Relaxed structures: amorphous Zr36Si35Hf23Ti6 oxide

A learned potential made each cell by melting and quenching, and DFT then relaxed it at 0 K.

A cell of the glass, with its volume free (Hf8O68Si12Ti2Zr12), relaxed in r2SCAN+rVV10:
102
Lattice="11.2025 0 0 0 11.2025 0 0 0 11.2025" pbc="T T T"
O 0.069 5.979 0.035
O 6.072 4.535 0.071
O 2.148 4.341 0.392
O 2.652 8.103 0.385
O 11.134 9.976 0.369
Zr 5.515 2.731 0.524
Hf 7.295 11.087 0.557
Zr 6.043 6.353 0.754
Zr 0.578 7.92 0.776
Si 0.942 5.076 1.133
O 9.105 0.539 1.167
O 8.718 3.457 1.543
O 4.973 8.291 1.455
O 7.47 9.402 1.647
O 5.665 0.573 1.654
O 7.663 6.573 1.72
O 10.15 8.213 1.914
O 11.199 4.095 1.991
O 1.494 6.335 2.003
O 4.526 5.913 2.127
Hf 10.236 10.443 2.137
O 5.218 3.096 2.518
Hf 3.18 7.572 2.506
Si 9.692 4.087 2.614
O 1.529 8.828 2.553
O 0.56 0.182 2.788
Hf 5.963 9.231 2.996
Zr 8.734 7.479 3.195
O 2.601 3.606 3.41
O 9.479 5.522 3.386
O 3.331 0.935 3.459
O 3.926 9.242 3.549
Hf 5.533 1.322 3.628
Zr 4.308 4.644 3.723
Zr 2.055 10.436 3.695
O 6.936 10.923 3.672
O 9.267 9.545 3.784
O 6.911 7.943 4.002
O 9.628 3.271 4.085
Si 2.798 2.272 4.276
O 7.093 2.344 4.334
O 3.104 6.465 4.275
O 9.174 0.726 4.41
Si 8.292 10.569 4.542
Si 8.614 2.201 4.789
O 4.312 2.594 5.001
O 5.572 5.117 5.136
O 9.735 7.186 5.239
O 1.128 10.209 5.328
O 1.68 1.969 5.355
O 5.345 0.25 5.559
Zr 9.697 5.068 5.587
Si 2.492 6.338 5.812
O 0.968 6.902 5.853
O 7.706 9.954 5.892
O 2.628 4.775 6.212
O 7.906 5.052 6.264
O 8.773 2.501 6.369
O 11.115 4.112 6.433
Si 10.777 7.482 6.486
Si 6.328 4.909 6.558
O 3.355 7.227 6.845
Hf 4.952 1.855 6.912
Ti 6.332 10.493 6.919
O 9.544 0.147 7.018
Hf 1.561 3.192 7.005
Hf 0.242 10.775 7.022
O 5.979 3.479 7.217
O 10.818 8.885 7.189
O 7.06 0.86 7.523
Si 8.668 1.367 7.56
O 5.902 6.049 7.634
O 10.224 6.351 7.578
O 3.26 2.184 7.68
O 0.483 1.592 7.788
O 2.116 10.797 7.845
O 6.559 8.943 8.016
O 4.765 11.136 7.998
Zr 4.37 6.828 8.486
Si 3.435 10.475 8.621
O 3.759 8.883 8.925
O 8.973 1.861 9.024
O 1.655 3.427 9.189
O 11.145 10.724 9.186
O 3.476 5.365 9.501
Zr 1.252 1.252 9.558
Zr 9.822 6.187 9.59
Ti 7.159 8.673 9.647
O 8.096 7.122 9.907
O 10.761 8.124 10.036
O 9.415 4.373 10.069
Si 10.341 9.715 10.132
Si 2.838 4.014 10.151
O 5.499 7.551 10.242
O 8.693 9.877 10.168
O 3.156 10.951 10.199
O 3.887 2.818 10.537
O 6.074 10.036 10.508
O 11.165 1.871 10.841
Zr 9.247 2.551 10.885
Zr 4.197 9.206 10.933
O 7.156 1.813 11.001

A cell of the glass, with its volume free (Hf8O68Si12Ti2Zr12), relaxed in r2SCAN+rVV10:
102
Lattice="11.0284 0 0 0 11.0284 0 0 0 11.0284" pbc="T T T"
Zr 10.1 5.491 0.016
Si 2.806 2.977 0.059
O 5.246 7.671 0.223
O 7.395 9.348 0.326
O 2.341 7.313 0.752
Zr 5.392 9.896 0.926
Zr 7.417 7.427 0.984
O 3.249 9.796 0.997
O 1.237 0.799 1.255
Zr 5.13 4.301 1.382
O 0.201 4.998 1.531
O 7.701 1.739 1.571
O 9.361 7.065 1.576
O 3.19 3.004 1.65
Si 2.516 8.555 1.767
O 6.311 5.939 1.924
O 5.471 0.315 2.277
O 6.124 8.46 2.41
O 1.102 8.863 2.545
Si 6.488 1.502 2.63
Hf 1.532 2.007 2.743
O 5.637 2.909 2.817
O 4.184 5.273 2.998
O 3.454 7.938 2.962
O 9.3 9.735 2.986
Si 0.471 5.059 3.117
Ti 5.117 7.027 3.087
Hf 10.285 8.016 3.107
O 1.593 3.949 3.467
O 0.759 6.583 3.613
O 10.927 1.483 3.694
O 10.04 4.639 3.732
Zr 9.316 0.429 3.856
O 7.339 1.032 3.96
O 3.102 1.641 3.951
Zr 3.855 3.701 4.25
O 2.823 10.06 4.205
O 9.041 6.995 4.51
Hf 1.923 8.292 4.615
O 5.642 7.09 4.78
Si 3.396 0.333 4.918
Si 9.231 5.394 4.902
O 7.857 4.581 5.098
O 10.902 8.672 5.081
O 4.958 0.396 5.278
O 2.908 6.713 5.28
O 5.381 3.917 5.483
O 6.959 9.248 5.687
O 2.724 3.575 5.825
O 9.005 10.894 5.767
Hf 6.788 0.34 5.951
Si 6.874 3.783 6.105
Si 6.155 7.869 6.097
O 10.135 5.27 6.234
Zr 9.095 8.628 6.224
O 2.537 0.519 6.286
O 7.204 2.232 6.332
O 7.492 7.104 6.64
O 2.391 8.88 6.628
Zr 3.045 6.852 7.195
O 4.976 7.842 7.217
Si 2.042 10.35 7.279
Si 2.868 3.562 7.405
O 0.445 10.346 7.405
O 1.154 6.352 7.517
O 6.945 4.528 7.593
Si 10.65 5.98 7.594
O 9.869 2.228 7.688
O 3.692 4.954 7.82
O 9.674 7.294 7.757
O 6.189 10.981 7.846
O 8.7 9.699 7.961
Hf 9.925 0.347 8.068
O 3.986 2.533 8.054
O 1.441 3.454 8.073
Zr 7.734 6.271 8.515
O 2.839 10.728 8.664
O 10.076 5.005 8.796
Zr 5.297 4.059 9.005
Zr 4.749 0.795 9.065
O 6.259 2.308 9.079
O 6.951 8.09 9.062
Hf 10.917 2.998 9.187
O 5.759 6.011 9.238
O 3.047 7.511 9.295
Hf 7.266 10.077 9.413
O 0.24 0.953 9.543
Ti 5.049 7.797 9.508
O 8.587 0.612 9.679
O 5.056 9.697 9.755
O 0.472 6.608 10.173
Si 1.719 7.614 10.306
O 1.133 9.129 10.307
O 3.301 1.497 10.515
O 8.234 6.229 10.506
Hf 7.677 2.198 10.646
O 9.383 3.41 10.623
O 3.904 4.123 10.612
Zr 1.708 11.019 10.556
O 6.118 0.528 10.689
O 1.282 3.266 10.744
O 6.469 3.868 10.995

A cell of the glass, with its volume free (Hf7O64Si11Ti2Zr12), relaxed in r2SCAN+rVV10:
96
Lattice="10.7119 0 0 0 10.7119 0 0 0 10.7119" pbc="T T T"
Si 7.139 6.448 0.05
Si 2.446 7.193 0.288
O 4.427 2.89 0.395
O 3.672 8.253 0.392
O 4.888 0.151 0.872
Hf 1.073 2.622 0.913
O 2.505 1.134 1.078
O 2.495 4.174 1.168
O 10.182 1.371 1.462
O 6.936 2.897 1.504
O 6.784 8.822 1.508
O 6.903 6.013 1.582
O 1.977 6.751 1.76
O 9.059 4.178 2.49
O 4.568 5.397 2.456
Zr 3.718 0.426 2.645
Si 9.981 0.438 2.74
O 8.366 10.666 2.74
Si 7.693 3.403 2.809
Si 7.673 9.138 2.788
Si 6.053 5.719 2.921
O 1.04 3.485 2.998
Hf 2.658 5.339 2.981
O 0.193 9.858 3.02
O 4.034 9.338 3.251
O 8.743 8.094 3.375
O 5.3 1.323 3.572
O 6.754 4.448 3.715
O 7.963 2.233 3.927
Hf 10.295 4.686 3.941
O 6.225 6.878 4.026
O 6.648 9.562 4.006
O 2.275 0.789 4.083
Ti 6.854 0.758 4.108
O 10.38 1.267 4.119
O 1.157 5.839 4.392
O 3.101 3.863 4.537
O 3.485 6.879 4.546
Zr 4.931 8.267 4.644
Hf 1.458 2.424 4.801
O 8.977 5.967 4.809
Si 9.166 7.603 4.885
Hf 0.54 10.114 5.001
O 10.705 8.083 5.195
O 10.369 3.425 5.405
O 9.272 10.329 5.682
O 2.281 9.255 5.844
Zr 1.922 7.155 5.941
O 7.03 0.799 5.983
Si 3.506 4.057 6.112
Zr 7.383 5.147 6.139
O 8.117 7.965 6.051
Zr 9.189 1.723 6.27
O 0.694 1.079 6.369
O 5.051 3.679 6.393
O 5.547 9.222 6.393
O 4.524 0.994 6.501
O 7.551 3.122 6.602
O 2.389 2.992 6.667
O 3.188 5.462 6.837
Hf 7.622 9.679 6.914
Ti 5.798 2.079 7.02
O 5.987 6.181 7.076
Zr 3.764 9.919 7.314
O 8.726 5.37 7.446
O 0.897 6.885 7.576
O 3.502 7.891 7.665
O 8.733 0.505 7.974
O 10.107 2.722 7.972
Hf 1.319 2.023 8.154
Zr 4.524 6.318 8.337
O 2.685 0.567 8.414
O 9.853 8.409 8.752
O 5.484 1.975 8.861
O 7.283 9.063 8.852
Si 0.262 7.229 9.007
Zr 9.278 4.354 9.098
O 4.732 10.095 9.129
O 4.77 4.533 9.447
O 7.992 2.612 9.595
O 2.434 3.085 9.622
O 10.408 5.874 9.649
Si 8.629 8.792 9.746
O 0.659 1.124 9.827
Zr 9.407 1.199 9.886
O 7.474 5.045 10.015
O 5.814 7.058 10.019
Zr 3.841 1.122 10.092
O 2.99 5.87 10.117
O 1.315 7.882 10.068
Zr 6.305 3.317 10.341
O 10.348 3.345 10.529
Si 3.416 4.193 10.46
O 8.374 7.463 10.649
O 8.901 10.106 10.629
Zr 5.407 9.061 10.705

A cell of the glass, with its volume free (Hf8O68Si12Ti2Zr12), relaxed in r2SCAN+rVV10:
102
Lattice="10.9678 0 0 0 10.9678 0 0 0 10.9678" pbc="T T T"
O 1.307 2.841 0.003
O 4.977 10.059 -0.001
O 3.419 4.459 0.112
O 3.337 7.474 0.263
O 7.387 7.722 0.32
Si 8.561 6.571 0.469
O 0.273 8.898 0.54
Si 4.898 4.954 0.58
Si 10.41 10.243 0.898
Si 5.817 1.994 1.137
O 10.443 4.631 1.145
O 7.955 5.177 1.076
Si 9.005 3.904 1.22
O 5.563 3.64 1.327
Hf 1.42 4.385 1.252
O 0.539 0.373 1.497
O 1.209 6.558 1.509
O 7.244 1.566 1.673
O 9.249 7.348 1.772
O 4.801 5.9 1.936
O 5.523 8.371 1.881
O 4.634 1.282 1.999
O 9.2 10.067 2.062
Zr 4.611 10.252 2.103
Zr 2.954 7.17 2.319
O 2.895 9.232 2.322
Zr 7.552 8.594 2.367
O 1.313 2.768 2.727
O 8.969 3.165 2.672
O 6.657 10.355 2.843
Si 0.833 1.208 2.869
O 2.733 4.985 2.915
Zr 8.496 0.887 3.21
Zr 10.659 6.82 3.188
Hf 4.815 4.431 3.438
O 10.428 1.144 3.693
O 0.193 4.994 3.714
O 1.232 7.986 3.667
O 2.056 0.473 3.761
O 6.354 3.389 3.938
O 8.795 5.858 3.915
O 3.678 2.991 4.197
O 4.362 10.188 4.165
O 3.647 7.618 4.325
O 7.214 8.089 4.34
Hf 2.444 9.416 4.45
Zr 9.282 3.923 4.604
Hf 1.752 3.959 4.59
O 8.163 10.719 4.829
Hf 6.365 10.067 4.914
Ti 3.475 1.241 4.988
O 9.897 7.811 4.965
O 5.619 1.094 5.095
O 8.163 2.214 5.052
O 5.031 5.556 5.1
Si 6.556 2.437 5.237
Si 3.753 6.488 5.502
Ti 8.345 6.717 5.464
O 2.452 5.562 5.6
O 10.939 3.519 5.664
O 2.2 2.3 5.904
O 7.96 4.868 5.955
O 3.084 10.865 6.164
O 1.699 8.83 6.3
O 6.038 3.037 6.62
O 5.734 9.344 6.667
O 4.122 7.418 6.824
Hf 10.792 8.194 6.818
O 10.465 1.057 6.9
O 9.7 6.427 6.997
O 6.82 6.868 7.029
Si 5.649 7.897 7.346
Zr 0.704 2.463 7.355
Zr 6.347 4.758 7.451
O 9.574 9.417 7.641
Zr 3.395 9.523 7.719
O 1.243 4.568 7.79
O 4.425 4.99 8.066
O 4.385 0.08 8.547
Zr 9.727 0.199 8.565
O 10.001 3.498 8.605
Zr 10.594 5.541 8.65
O 0.54 7.418 8.553
O 8.24 1.522 8.733
O 2.599 2.535 8.77
O 5.214 8.262 8.85
O 7.474 4.129 8.919
Hf 2.806 4.504 9.035
O 0.691 1.009 9.119
Si 8.571 2.99 9.288
O 2.37 9.077 9.259
Si 1.857 1.691 10.011
Si 4.488 0.411 10.102
O 1.339 5.599 10.123
O 9.443 6.35 10.134
O 5.595 5.846 10.431
Hf 1.408 7.714 10.418
O 5.482 1.649 10.527
O 9.681 10.737 10.54
O 2.975 0.734 10.674
Zr 5.325 7.851 10.825
O 8.792 2.955 10.902

A cell of the glass, with its volume free (Hf8O68Si12Ti2Zr12), relaxed in r2SCAN+rVV10:
102
Lattice="10.8001 0 0 0 10.8001 0 0 0 10.8001" pbc="T T T"
Si 8.816 1.742 0.314
O 10.472 9.319 0.274
Zr 3.085 1.919 0.405
O 2.814 8.152 0.568
O 8.119 0.345 0.853
O 3.425 10.713 1.001
O 0.125 5.015 1.091
Hf 1.399 10.084 1.057
O 1.349 1.344 1.377
O 6.475 3.367 1.406
O 2.565 3.909 1.38
Zr 8.871 9.251 1.514
O 9.236 2.486 1.709
O 7.759 7.364 1.657
O 6.093 9.794 1.676
O 4.415 6.252 1.894
O 4.33 1.994 2.077
Hf 4.549 4.115 2.1
Si 1.339 4.699 2.091
Zr 5.785 7.739 2.185
Ti 2.845 7.522 2.335
O 10.481 10.559 2.512
O 10.12 7.713 2.744
O 1.575 8.834 2.677
Hf 4.574 0.075 2.761
O 1.858 6.068 2.771
Zr 0.02 1.769 2.957
Zr 7.716 3.247 3.138
O 4.2 8.615 3.059
O 0.792 3.704 3.287
O 8.752 4.849 3.376
O 5.932 4.386 3.549
Zr 8.542 6.755 3.559
O 8.48 9.08 3.751
O 2.913 10.624 3.869
O 3.469 3.932 4.008
Zr 10.773 9.1 4.044
O 6.513 7.049 4.059
O 6.71 0.036 4.21
O 9.294 2.195 4.237
O 4.717 1.424 4.575
O 1.068 1.496 4.798
O 6.818 2.535 4.845
Si 7.973 10.076 5.039
Hf 1.719 3.622 5.2
Hf 5.074 3.593 5.212
O 9.611 10.432 5.296
Si 6.138 1.068 5.493
O 0.665 7.992 5.511
Zr 3.016 0.645 5.605
O 1.495 5.498 5.57
O 8.572 6.882 5.663
Ti 6.501 6.786 5.974
Hf 9.814 1.583 6.141
O 7.227 8.991 6.061
O 5.791 5.191 6.18
O 7.629 0.66 6.305
O 3.201 2.672 6.327
O 5.113 10.549 6.263
Si 0.996 6.727 6.464
O 5.149 7.817 6.622
O 0.438 3.068 6.71
O 5.588 2.138 6.869
Si 5.843 9.259 6.96
Si 9.113 7.185 7.217
O 2.425 10.352 7.164
O 10.442 6.258 7.272
O 8.914 2.598 7.613
O 2.12 7.073 7.575
O 10.669 0.632 7.754
O 9.567 8.627 7.796
O 3.14 4.659 8.015
O 7.712 6.743 7.978
Zr 7.195 1.843 8.27
Zr 4.072 2.962 8.437
O 6.185 9.382 8.492
Zr 0.228 2.592 8.74
Si 2.579 5.997 8.707
Si 2.741 10.425 8.742
O 6.059 3.559 8.822
O 8.145 0.191 9.054
O 3.506 1.027 9.062
Zr 9.948 10.095 9.114
O 3.715 9.211 9.193
O 10.171 4.139 9.536
O 3.85 6.575 9.513
O 2.037 2.832 9.57
O 1.433 10.336 9.72
O 5.868 1.137 9.816
O 1.344 5.884 9.751
Hf 7.619 6.889 10.038
O 10.132 1.371 10.243
O 9.522 6.526 10.247
Si 3.992 8.002 10.207
O 7.828 2.73 10.251
Si 10.697 5.419 10.328
Hf 6.527 10.198 10.31
O 8.122 8.843 10.42
Si 6.352 3.658 10.517
O 6.705 5.271 10.597
O 4.589 3.453 10.664
O 5.542 8.045 10.75

A cell of the glass, with its volume free (Hf7O64Si11Ti2Zr12), relaxed in r2SCAN+rVV10:
96
Lattice="10.7875 0 0 0 10.7875 0 0 0 10.7875" pbc="T T T"
O 8.592 0.1 0.16
O 2.142 9.595 0.195
O 10.315 2.36 0.331
Si 9.581 6.918 0.253
Hf 4.309 4.142 0.484
O 1.73 6.865 0.472
O 9.451 8.469 0.596
Si 5.599 8.575 0.575
O 4.134 7.897 0.748
O 5.482 10.181 0.726
O 2.037 1.763 0.869
O 8.146 3.982 0.861
Si 2.56 8.209 0.921
Si 9.219 9.918 1.28
O 4.792 2.21 1.359
O 10.117 6.077 1.527
O 6.54 7.757 1.674
O 10.644 10.46 1.765
O 3.049 4.907 1.945
Zr 7.431 5.74 1.852
O 5.594 4.984 1.982
Zr 9.651 3.271 2.061
Zr 1.229 5.891 2.442
Zr 1.507 0.447 2.459
O 2.211 8.112 2.514
O 3.395 10.502 2.479
O 0.512 4.096 2.607
O 8.224 9.758 2.552
Hf 4.839 1.034 3.1
O 9.318 1.779 3.264
O 8.232 4.307 3.314
O 8.189 6.889 3.373
Ti 7.18 8.583 3.402
O 6.721 1.261 3.465
Zr 4.345 4.93 3.647
O 1.529 1.947 3.749
O 5.498 9.165 3.685
O 4.035 2.727 3.942
Hf 3.483 8.932 3.963
O 3.773 6.754 4.172
Si 8.123 1.361 4.259
O 0.519 6.521 4.337
O 1.461 9.986 4.271
O 2.398 4.459 4.638
Si 2.523 2.795 4.677
O 6.018 4.623 4.705
Si 7.534 4.156 4.768
O 4.009 0.072 4.908
Zr 9.458 7.071 5.048
O 8.53 0.107 5.106
O 7.917 8.441 5.186
O 7.824 2.648 5.358
O 8.35 5.216 5.724
O 2.517 8.294 5.738
Si 1.335 9.472 5.794
Zr 2.34 6.191 5.893
O 2.615 2.263 6.176
O 10.707 8.703 6.161
O 6.109 0.599 6.5
Zr 7.549 9.976 6.615
Zr 3.959 0.873 6.771
O 3.903 5.493 6.843
O 1.857 10.479 6.946
O 9.254 6.792 7.028
O 4.962 2.648 7.276
O 5.917 8.905 7.348
Si 8.091 5.542 7.394
O 1.169 5.91 7.451
Hf 6.983 2.086 7.627
O 6.95 4.182 7.572
O 8.507 0.669 7.708
O 6.834 6.496 7.937
Zr 4.838 4.417 8.227
Hf 10.337 8.121 8.178
O 8.246 8.723 8.322
Si 6.729 8.048 8.431
O 9.019 4.963 8.602
O 1.58 8.183 8.649
O 3.617 0.213 8.783
O 10.495 9.976 8.926
Hf 1.761 10.159 9.045
O 6.203 1.222 9.257
O 0.892 1.389 9.314
O 8.292 2.625 9.263
Hf 1.656 5.88 9.404
Zr 9.52 0.983 9.472
O 4.004 2.91 9.715
O 3.591 5.443 9.676
O 10.457 6.754 9.7
Ti 7.847 4.307 9.845
O 6.123 8.134 9.906
O 1.301 4.029 10.139
O 6.007 4.539 10.066
Zr 4.714 1.009 10.371
Si 1.084 2.471 10.552
O 8.104 6.288 10.75
